Relaxed structures from a DFT study of Ni3N (P6322)

They can include metastable forms and reference structures, such as a clean host or a free molecule. Learned potentials proposed many of the starting structures, and made any amorphous part.

A crystal (Ni3N), relaxed in rev-vdW-DF2:
{"group": "P6_322", "cell": {"a": 4.594, "c": 4.276}, "sites": [["N", "2c", "1/3", "2/3", 0.25], ["Ni", "6g", 0, 0.3291, 0]]}
